Relaxed surfaces of ScB2 (P6/mmm)

Miller indices refer to the conventional cell with roughly a = 3.1 Å, c = 3.5 Å. A slab's termination, or an adsorbate's site, needn't be the most stable one. Unless it was free, the lattice is the bulk crystal's, which may come from another functional.

A (10-12) slab (40 B and 20 Sc atoms), relaxed in r2SCAN:
60
Lattice="3.1422 0 0 0 12.9702 0 0 0 29.6972" pbc="T T F"
Sc 0 0.162 7.53
B 0 2.48 8.187
B 0 8.747 8.161
B 1.571 1.775 8.448
B 1.571 8.198 8.468
Sc 1.571 4.247 8.842
Sc 1.571 10.622 8.842
B 1.571 0.148 9.391
B 1.571 6.655 9.463
B 0 5.914 9.912
B 0 12.371 9.874
Sc 0 1.904 10.457
Sc 0 8.372 10.467
B 0 4.391 10.888
B 0 10.872 10.87
B 1.571 3.642 11.393
B 1.571 10.128 11.384
Sc 1.571 6.108 11.881
Sc 1.571 12.595 11.867
B 1.571 2.109 12.39
B 1.571 8.599 12.398
B 0 1.345 12.879
B 0 7.84 12.9
Sc 0 3.832 13.349
Sc 0 10.32 13.362
B 0 6.32 13.872
B 0 12.796 13.858
B 1.571 5.556 14.357
B 1.571 12.038 14.356
Sc 1.571 1.549 14.843
Sc 1.571 8.039 14.854
B 1.571 4.031 15.34
B 1.571 10.52 15.341
B 0 3.268 15.825
B 0 9.762 15.84
Sc 0 5.756 16.348
Sc 0 12.237 16.335
B 0 1.747 16.797
B 0 8.243 16.818
B 1.571 0.988 17.299
B 1.571 7.478 17.307
Sc 1.571 3.479 17.816
Sc 1.571 9.962 17.83
B 1.571 5.946 18.305
B 1.571 12.429 18.313
B 0 5.196 18.809
B 0 11.686 18.827
Sc 0 1.216 19.23
Sc 0 7.684 19.24
B 0 3.673 19.785
B 0 10.187 19.824
B 1.571 2.933 20.234
B 1.571 9.44 20.307
Sc 1.571 5.341 20.855
Sc 1.571 11.936 20.855
B 1.571 1.39 21.229
B 1.571 7.812 21.249
B 0 0.84 21.536
B 0 7.108 21.51
Sc 0 9.426 22.167
